Relaxed structures: Fm-3m Co(100) on Fd-3m MgSc2S4(100)

9 cells of Co(100) on 1 of MgSc2S4(100), with [01-1] along [011]; the film is strained by +1.2% and +1.2% in the plane and −1.3% along its normal. The learned potential PET-MAD placed the film on the substrate, for up to three pairs of terminations. DFT then relaxed up to 6 Å on each side of the interface, with the rest of the substrate held and the rest of the film rigid, and the same atoms of each slab alone.

The interface (Co63Mg7S28Sc14), relaxed in r2SCAN+rVV10:
112
Lattice="7.5195 0 0 0 7.5195 0 0 0 44.8" pbc="T T F"
S 5.631 0.377 7.194
S 1.776 1.713 7.928
Sc 3.732 0.363 8.483
Mg 7.416 0.268 8.705
S 3.67 5.584 9.867
Sc 1.825 3.394 9.963
S 0.039 5.493 10.114
S 3.916 1.965 10.44
S 7.278 2.042 10.436
Sc 5.59 3.922 10.431
Mg 3.811 7.317 11.684
S 1.825 3.767 12.656
Sc 0.116 5.681 12.802
Sc 0.025 1.949 12.911
S 5.797 3.899 12.886
S 1.787 0.047 12.959
S 5.83 7.513 12.974
Mg 3.76 3.76 14.196
S 0 1.769 15.447
S 0 5.751 15.447
Sc 1.88 0 15.525
Sc 5.64 0 15.525
S 3.76 1.769 15.604
S 3.76 5.751 15.604
Mg 0 3.76 16.855
S 1.991 0 18.106
S 5.529 0 18.106
Sc 3.76 1.88 18.184
Sc 3.76 5.64 18.184
S 1.991 3.76 18.262
S 5.529 3.76 18.262
Mg 0 0 19.513
S 3.783 2.02 20.726
S 3.74 5.495 20.727
Sc 1.86 3.723 20.814
Sc 5.663 3.792 20.817
S 7.473 1.974 20.953
S 0.052 5.541 20.952
Mg 3.76 7.518 22.002
S 1.811 3.624 23.338
S 5.723 3.881 23.344
Sc 7.402 1.898 23.532
Sc 0.129 5.606 23.531
S 1.843 0.077 23.589
S 5.689 7.426 23.572
Mg 3.763 3.786 24.916
Sc 3.777 7.518 25.312
S 6.367 2.307 25.915
S 1.145 5.155 25.913
Co 5.006 1.185 27.323
Co 2.524 1.313 27.339
Co 0.002 3.728 27.319
Co 2.517 3.745 27.283
Co 5.002 3.706 27.283
Co 4.999 6.139 27.331
Co 2.524 6.269 27.309
Co 0.075 1.187 27.38
Co 7.447 6.271 27.38
Co 1.248 2.516 29.016
Co 3.788 2.486 29.014
Co 6.275 4.94 29.014
Co 3.736 4.968 29.012
Co 1.28 7.477 29.018
Co 3.762 7.484 29
Co 6.246 7.495 29.02
Co 6.292 2.469 29.084
Co 1.234 4.987 29.082
Co 0.014 1.217 30.739
Co 2.516 1.221 30.732
Co 5.011 1.22 30.739
Co 0.003 3.728 30.75
Co 2.51 3.724 30.739
Co 5.014 3.731 30.739
Co 2.514 6.234 30.739
Co 5.009 6.233 30.733
Co 7.511 6.237 30.738
Co 1.256 2.474 32.47
Co 3.762 2.474 32.47
Co 6.269 2.474 32.47
Co 1.256 4.98 32.47
Co 3.762 4.98 32.47
Co 6.269 4.98 32.47
Co 1.256 7.487 32.47
Co 3.762 7.487 32.47
Co 6.269 7.487 32.47
Co 0.003 1.221 34.198
Co 2.509 1.221 34.198
Co 5.016 1.221 34.198
Co 0.003 3.727 34.198
Co 2.509 3.727 34.198
Co 5.016 3.727 34.198
Co 0.003 6.234 34.198
Co 2.509 6.234 34.198
Co 5.016 6.234 34.198
Co 1.256 2.474 35.926
Co 3.762 2.474 35.926
Co 6.269 2.474 35.926
Co 1.256 4.98 35.926
Co 3.762 4.98 35.926
Co 6.269 4.98 35.926
Co 1.256 7.487 35.926
Co 3.762 7.487 35.926
Co 6.269 7.487 35.926
Co 0.003 1.221 37.653
Co 2.509 1.221 37.653
Co 5.016 1.221 37.653
Co 0.003 3.727 37.653
Co 2.509 3.727 37.653
Co 5.016 3.727 37.653
Co 0.003 6.234 37.653
Co 2.509 6.234 37.653
Co 5.016 6.234 37.653

The strained slab of Fm-3m Co(100) alone (Co63), relaxed in r2SCAN+rVV10:
63
Lattice="7.5195 0 0 0 7.5195 0 0 0 24" pbc="T T F"
Co 0.003 1.22 6.84
Co 2.51 1.22 6.84
Co 5.016 1.22 6.84
Co 0.003 3.727 6.84
Co 2.51 3.727 6.84
Co 5.016 3.727 6.84
Co 0.003 6.233 6.84
Co 2.51 6.233 6.84
Co 5.016 6.233 6.84
Co 1.257 2.473 8.53
Co 3.763 2.473 8.53
Co 6.27 2.473 8.53
Co 1.257 4.98 8.53
Co 3.763 4.98 8.53
Co 6.27 4.98 8.53
Co 1.257 7.486 8.53
Co 3.763 7.486 8.53
Co 6.27 7.486 8.53
Co 0.003 1.22 10.269
Co 2.51 1.22 10.269
Co 5.016 1.22 10.269
Co 0.003 3.727 10.269
Co 2.51 3.727 10.269
Co 5.016 3.727 10.269
Co 0.003 6.233 10.269
Co 2.51 6.233 10.269
Co 5.016 6.233 10.269
Co 1.257 2.473 12
Co 3.763 2.473 12
Co 6.27 2.473 12
Co 1.257 4.98 12
Co 3.763 4.98 12
Co 6.27 4.98 12
Co 1.257 7.486 12
Co 3.763 7.486 12
Co 6.27 7.486 12
Co 0.003 1.22 13.728
Co 2.51 1.22 13.728
Co 5.016 1.22 13.728
Co 0.003 3.727 13.728
Co 2.51 3.727 13.728
Co 5.016 3.727 13.728
Co 0.003 6.233 13.728
Co 2.51 6.233 13.728
Co 5.016 6.233 13.728
Co 1.257 2.473 15.456
Co 3.763 2.473 15.456
Co 6.27 2.473 15.456
Co 1.257 4.98 15.456
Co 3.763 4.98 15.456
Co 6.27 4.98 15.456
Co 1.257 7.486 15.456
Co 3.763 7.486 15.456
Co 6.27 7.486 15.456
Co 0.003 1.22 17.183
Co 2.51 1.22 17.183
Co 5.016 1.22 17.183
Co 0.003 3.727 17.183
Co 2.51 3.727 17.183
Co 5.016 3.727 17.183
Co 0.003 6.233 17.183
Co 2.51 6.233 17.183
Co 5.016 6.233 17.183
